Relaxed surfaces of ZnMnNiF6 (P42nm)

Miller indices refer to the conventional cell with roughly a = 4.8 Å, c = 9.5 Å. A slab's termination, or an adsorbate's site, needn't be the most stable one. Unless it was free, the lattice is the bulk crystal's, which may come from another functional.

A (110) slab (48 F, 8 Mn, 8 Ni and 8 Zn atoms, net moment 24 μB), relaxed in r2SCAN+U:
72
Lattice="6.7248 0 0 0 9.503 0 0 0 27.0789" pbc="T T F"
F 0 1.513 7.125
F 0 4.834 7.175
F 0 7.881 7.192
Mn 0 3.161 8.292
Zn 0 9.485 8.282
F 2.105 0.078 8.407
F 4.62 0.078 8.407
Ni 0 6.337 8.383
F 2.087 6.264 8.398
F 4.638 6.264 8.398
F 2.142 3.165 8.455
F 4.583 3.165 8.455
Ni 3.362 1.602 8.627
Mn 3.362 7.917 8.568
Zn 3.362 4.744 8.68
F 0 7.914 9.704
F 0 1.531 9.774
F 0 4.816 9.791
F 3.362 1.552 10.578
F 3.362 4.803 10.632
F 3.362 7.89 10.624
F 1.353 0.061 11.82
F 5.372 0.061 11.82
Ni 0 1.575 11.756
F 1.279 3.144 11.847
F 5.446 3.144 11.847
Zn 0 4.754 11.766
Mn 0 7.919 11.771
F 1.364 6.294 11.854
Ni 3.362 6.342 11.942
F 5.361 6.294 11.854
Zn 3.362 9.5 11.934
Mn 3.362 3.154 12.006
F 3.362 7.913 13.19
F 3.362 1.504 13.296
F 3.362 4.83 13.278
F 0 1.504 13.783
F 0 4.83 13.801
F 0 7.913 13.889
Mn 0 3.154 15.073
Ni 0 6.342 15.136
Zn 0 9.5 15.145
F 2.084 3.144 15.232
F 4.641 3.144 15.232
F 1.999 6.294 15.225
F 4.726 6.294 15.225
F 2.01 0.061 15.259
F 4.715 0.061 15.259
Ni 3.362 1.575 15.323
Zn 3.362 4.754 15.313
Mn 3.362 7.919 15.308
F 0 4.803 16.447
F 0 1.552 16.501
F 0 7.89 16.455
F 3.362 1.531 17.305
F 3.362 4.816 17.288
F 3.362 7.914 17.375
Zn 0 4.744 18.399
Ni 0 1.602 18.452
Mn 0 7.917 18.511
F 1.221 3.165 18.624
F 5.504 3.165 18.624
F 1.257 0.078 18.672
F 5.468 0.078 18.672
F 1.275 6.264 18.681
Ni 3.362 6.337 18.696
F 5.449 6.264 18.681
Mn 3.362 3.161 18.787
Zn 3.362 9.485 18.797
F 3.362 4.834 19.904
F 3.362 7.881 19.886
F 3.362 1.513 19.954

A (100) slab (36 F, 6 Mn, 6 Ni and 6 Zn atoms, net moment 18 μB), relaxed in r2SCAN+U:
54
Lattice="4.7551 0 0 0 9.503 0 0 0 28.0854" pbc="T T F"
F 4.131 1.492 7.047
F 4.053 4.837 7.143
F 3.955 7.878 7.196
Mn 4.712 3.157 8.043
Ni 4.71 6.356 8.137
Zn 4.612 9.468 8.089
F 0.945 7.932 8.946
F 1.012 1.525 8.978
F 1.028 4.819 8.97
F 3.312 0.063 9.592
F 3.292 3.138 9.576
F 3.351 6.295 9.577
Ni 2.338 1.588 10.469
Zn 2.36 4.746 10.465
Mn 2.325 7.917 10.503
F 1.423 3.157 11.34
F 1.363 0.078 11.409
F 1.355 6.274 11.41
F 3.73 1.54 11.921
F 3.752 4.813 11.925
F 3.803 7.903 11.979
Zn 4.714 0.008 12.857
Mn 4.721 3.164 12.85
Ni 4.718 6.331 12.854
F 0.881 7.903 13.733
F 0.937 1.536 13.799
F 0.925 4.816 13.783
F 3.303 0.064 14.303
F 3.315 6.287 14.287
F 3.259 3.151 14.352
Ni 2.341 1.58 15.231
Zn 2.336 4.76 15.228
Mn 2.344 7.915 15.235
F 1.425 3.151 16.106
F 1.375 0.061 16.16
F 1.353 6.292 16.164
F 3.733 1.522 16.675
F 3.74 4.83 16.677
F 3.801 7.909 16.745
Mn 4.703 3.166 17.582
Ni 4.716 6.34 17.617
Zn 4.737 9.498 17.62
F 0.974 1.543 18.509
F 0.935 4.815 18.494
F 0.915 7.889 18.509
F 3.406 0.068 19.116
F 3.322 3.18 19.14
F 3.39 6.277 19.107
Ni 2.332 1.604 19.949
Zn 2.235 4.716 19.996
Mn 2.335 7.909 20.042
F 1.675 0.085 20.942
F 1.577 3.127 20.889
F 1.754 6.243 21.039

A (210) slab (60 F, 10 Mn, 10 Ni and 10 Zn atoms, net moment 30 μB), relaxed in r2SCAN+U with the first 36 atoms held:
90
Lattice="9.503 0 0 0 10.6328 0 0 0 25.5646" pbc="T T F"
F 0.066 6.171 11.192
F 3.152 6.24 11.215
F 6.279 6.157 11.187
F 1.527 0.429 11.393
F 4.817 0.424 11.408
F 7.904 0.401 11.476
Ni 1.578 7.443 11.616
Zn 4.754 7.443 11.616
Mn 7.917 7.443 11.616
F 1.527 3.824 11.839
F 4.817 3.829 11.825
F 7.904 3.852 11.756
F 3.152 8.646 12.017
F 0.066 8.715 12.04
F 6.279 8.729 12.045
Zn 0.003 0 12.679
Mn 3.166 0 12.679
Ni 6.33 0 12.679
F 0.066 1.918 13.319
F 6.279 1.904 13.314
F 3.152 1.987 13.342
F 1.527 6.808 13.52
F 4.817 6.804 13.534
F 7.904 6.781 13.603
Ni 1.578 3.19 13.743
Zn 4.754 3.19 13.743
Mn 7.917 3.19 13.743
F 7.904 10.232 13.882
F 1.527 10.204 13.966
F 4.817 10.209 13.951
F 3.152 4.393 14.144
F 0.066 4.462 14.167
F 6.279 4.476 14.171
Zn 0.003 6.38 14.806
Mn 3.166 6.38 14.806
Ni 6.33 6.38 14.806
F 1.492 8.477 7.216
F 4.837 8.547 7.252
F 7.881 8.672 7.257
Mn 3.159 8.426 8.354
Ni 6.351 8.56 8.44
Zn 9.469 8.576 8.355
F 3.152 10.506 8.934
F 6.268 10.538 8.875
F 0.064 10.551 8.885
F 1.523 4.615 9.298
F 4.815 4.641 9.336
F 7.89 4.56 9.339
Ni 1.604 1.02 9.531
Mn 7.914 1.112 9.543
Zn 4.729 1.023 9.555
F 1.514 8.116 9.713
F 4.821 8.151 9.723
F 7.922 8.244 9.678
F 3.159 2.202 9.762
F 0.097 2.258 9.786
F 6.242 2.289 9.754
Zn 9.491 4.301 10.442
Mn 3.159 4.286 10.47
Ni 6.33 4.268 10.501
F 0.065 8.315 15.526
F 3.168 8.371 15.527
F 1.529 2.514 15.627
F 4.806 2.485 15.614
F 6.273 8.307 15.557
F 7.919 2.442 15.679
Ni 1.599 9.579 15.827
Zn 4.742 9.625 15.826
Mn 7.92 9.618 15.868
F 4.819 6.03 16.05
F 7.895 6.053 16.032
F 1.528 6.021 16.071
F 3.15 0.038 16.363
F 0.087 0.055 16.391
F 6.264 0.081 16.416
Ni 6.335 2.136 16.977
Mn 3.161 2.121 17.062
Zn 9.488 2.123 17.075
F 0.067 4.095 17.612
F 6.274 4.076 17.555
F 3.164 4.159 17.617
Ni 1.596 5.383 17.951
Zn 4.719 5.42 17.965
Mn 7.907 5.365 18.033
F 4.831 1.725 18.116
F 7.884 1.72 18.091
F 1.515 1.696 18.152
F 3.138 6.467 18.458
F 0.071 6.412 18.557
F 6.241 6.333 18.694

A (101) slab (36 F, 6 Mn, 6 Ni and 6 Zn atoms, net moment 18 μB), relaxed in r2SCAN+U with the first 18 atoms held:
54
Lattice="4.7551 0 0 0 10.6263 0 0 0 25.9625" pbc="T T F"
F 3.336 2.852 11.392
F 3.796 8.165 11.392
Zn 2.378 1.06 11.568
Zn 0 6.373 11.568
F 0.897 4.539 11.653
F 1.481 9.852 11.653
F 3.807 0.477 12.874
F 3.326 5.79 12.874
Mn 2.378 3.889 12.983
Mn 0 9.202 12.983
F 1.419 1.994 13.107
F 0.959 7.307 13.107
F 3.858 3.214 14.301
F 3.274 8.527 14.301
Ni 0 1.405 14.399
Ni 2.378 6.718 14.399
F 1.43 4.941 14.57
F 0.948 10.254 14.57
F 3.032 4.825 7.046
F 4.101 10.138 7.046
F 1.338 1.668 7.243
F 1.039 6.981 7.243
Zn 2.289 3.199 7.547
Zn 0.088 8.512 7.547
Mn 0.035 0.738 8.602
Mn 2.343 6.051 8.602
F 3.775 2.586 8.673
F 3.357 7.899 8.673
F 1.267 4.255 8.893
F 1.111 9.568 8.893
F 3.361 0.036 10.054
F 3.772 5.349 10.054
Ni 4.716 3.552 10.18
Ni 2.417 8.865 10.18
F 0.993 1.786 10.255
F 1.385 7.099 10.255
F 3.359 0.714 15.684
F 3.774 6.027 15.684
Zn 0.034 4.238 15.784
Zn 2.343 9.551 15.784
F 0.962 2.397 15.892
F 1.415 7.71 15.892
F 3.463 3.585 17.111
F 3.669 8.898 17.111
Mn 2.398 1.731 17.336
F 1.01 5.194 17.321
Mn 4.735 7.044 17.336
F 1.367 10.507 17.321
Ni 2.448 4.57 18.458
Ni 4.685 9.883 18.458
F 3.734 0.841 18.647
F 3.399 6.155 18.647
F 1.628 2.928 18.853
F 0.75 8.242 18.853
